Relaxed structures: Fm-3m SrS(100) on Pnnm RuP2(101)

2 cells of SrS(100) on 1 of RuP2(101), with [010] along [10-1]; the film is strained by −2.2% and −2.6% in the plane and +1.0% along its normal. The learned potential PET-MAD placed the film on the substrate, for up to three pairs of terminations. DFT then relaxed up to 6 Å on each side of the interface, with the rest of the substrate held and the rest of the film rigid, and the same atoms of each slab alone.

The interface (36 P, 18 Ru, 12 S and 12 Sr atoms), relaxed in r2SCAN+rVV10:
78
Lattice="5.8654 0 0 0 5.8914 0 0 0 51.2" pbc="T T F"
P 4.821 3.719 6.541
P 1.887 5.123 6.536
Ru 2.664 3.01 6.945
Ru 5.599 5.83 6.944
P 3.401 0.756 7.051
P 0.467 2.193 7.053
P 3.39 3.682 8.945
P 0.46 5.158 8.945
Ru 4.109 0.007 9.37
Ru 1.174 2.941 9.37
P 1.914 0.751 9.744
P 4.843 2.196 9.745
P 1.951 3.69 11.442
P 4.884 5.147 11.442
Ru 2.672 0 11.849
Ru 5.605 2.946 11.849
P 0.46 0.744 12.257
P 3.392 2.201 12.257
P 0.528 3.69 13.956
P 3.461 5.147 13.956
Ru 1.249 0 14.364
Ru 4.182 2.946 14.364
P 4.902 0.744 14.771
P 1.97 2.201 14.771
P 4.971 3.69 16.47
P 2.038 5.147 16.47
Ru 5.692 0 16.878
Ru 2.759 2.946 16.878
P 3.479 0.744 17.285
P 0.547 2.201 17.285
P 3.548 3.69 18.984
P 0.615 5.147 18.984
Ru 4.269 0 19.392
Ru 1.336 2.946 19.392
P 2.057 0.744 19.8
P 4.989 2.201 19.8
P 2.125 3.69 21.498
P 5.058 5.147 21.498
Ru 2.846 0 21.906
Ru 5.779 2.946 21.906
P 0.634 0.744 22.314
P 3.566 2.201 22.314
P 0.645 3.729 23.989
P 3.577 5.108 23.989
Ru 4.328 2.966 24.413
Ru 1.395 5.872 24.413
P 4.996 0.701 24.884
P 2.063 2.244 24.884
P 5.21 3.708 26.589
P 2.276 5.127 26.589
P 3.802 0.778 26.896
P 0.87 2.166 26.896
Ru 3.058 2.946 26.956
Ru 0.125 5.891 26.958
Sr 0.002 2.941 29.594
S 2.962 2.968 29.588
S 0.03 5.856 29.588
Sr 2.936 5.88 29.592
S 0.049 2.933 32.602
Sr 2.981 2.941 32.585
Sr 0.048 5.88 32.585
S 2.982 5.888 32.602
Sr 0.06 2.938 35.616
S 2.993 2.938 35.616
S 0.06 5.883 35.616
Sr 2.993 5.883 35.616
S 0.06 2.938 38.658
Sr 2.993 2.938 38.658
Sr 0.06 5.883 38.658
S 2.993 5.883 38.658
Sr 0.065 2.94 41.702
S 2.998 2.942 41.684
S 0.065 5.887 41.684
Sr 2.997 5.886 41.702
S 0.065 2.94 44.714
Sr 2.998 2.939 44.669
Sr 0.065 5.885 44.669
S 2.998 5.886 44.714

The strained slab of Fm-3m SrS(100) alone (12 S and 12 Sr atoms), relaxed in r2SCAN+rVV10:
24
Lattice="5.8654 0 0 0 5.8914 0 0 0 28.8" pbc="T T F"
S 3.078 2.934 6.824
S 0.145 5.88 6.824
Sr 0.145 2.933 6.869
Sr 3.078 5.878 6.869
Sr 3.076 2.933 9.835
Sr 0.143 5.879 9.835
S 0.142 2.935 9.853
S 3.075 5.88 9.853
Sr 0.141 2.933 12.878
S 3.074 2.933 12.878
S 0.141 5.878 12.878
Sr 3.074 5.878 12.878
S 0.141 2.933 15.92
Sr 3.074 2.933 15.92
Sr 0.141 5.878 15.92
S 3.074 5.878 15.92
S 3.079 2.937 18.946
S 0.146 5.882 18.946
Sr 0.145 2.935 18.964
Sr 3.078 5.881 18.964
Sr 3.079 2.934 21.932
Sr 0.146 5.88 21.932
S 0.146 2.935 21.976
S 3.079 5.881 21.976
